Relaxed point defects in Ca6Sn2NF (Fm-3m)

Each is one defect in a periodic cell, named by the atoms that it adds and removes. Nearby atoms may have rearranged, and its site needn't be the most stable one. Unless it was free, the lattice is the bulk crystal's, which may come from another functional.

Ca in place of one F atom (Ca31F4N5Sn10, charge -4, atomic moments summing to 0.4 μB), loosely relaxed in r2SCAN:
50
Lattice="0 9.7797 0 -9.7797 4.8899 -4.8899 -4.8899 4.8899 9.7797" pbc="T T T"
N -9.785 14.609 -4.873
Ca -9.818 14.642 -2.539
Ca -5.146 5.386 -2.431
Sn -7.479 7.344 -2.431
Sn -7.494 12.203 -2.445
Ca -9.825 9.733 -2.33
Ca -4.465 2.823 -1.696
Ca -7.378 9.803 -0.09
Ca -2.442 9.92 -0.068
N -4.914 4.737 -0.017
Ca -2.542 4.718 -0.015
Ca -7.285 4.762 -0.021
F -0.026 4.825 0.01
Ca -9.747 7.38 0.014
N -9.779 9.724 0.048
Ca -9.849 12.075 0.025
F -9.777 14.619 0.014
Ca -4.857 7.207 0.142
Ca -0.127 7.373 0.07
Ca -12.112 9.64 0.066
Ca -5.095 12.145 0.784
Ca -4.882 4.955 2.427
Ca -9.724 9.74 2.381
Sn -7.357 7.233 2.479
Sn -2.441 7.225 2.467
Sn -12.159 12.211 2.456
Sn -12.22 17.037 2.476
Sn -2.409 2.423 2.551
Ca -4.97 9.533 2.637
Sn -7.455 12.177 2.637
Ca -9.801 14.657 2.562
F -9.907 9.917 4.745
Ca -14.615 12.068 4.844
Ca -9.841 12.3 4.754
F -4.789 4.763 4.868
Ca -9.822 7.227 4.858
Ca -12.329 9.625 4.917
N -4.848 9.712 4.947
Ca -2.502 9.817 4.907
Ca -4.904 12.055 4.88
N -9.807 14.643 4.913
Ca -4.655 7.334 4.955
Ca -12.162 14.701 4.951
Ca -7.419 14.669 4.958
Ca -7.274 9.579 5.137
Sn -6.761 7.084 7.134
Ca -4.804 9.729 7.283
Sn -7.331 12.15 7.327
Ca -9.819 14.387 7.28
Ca -4.81 4.722 7.44
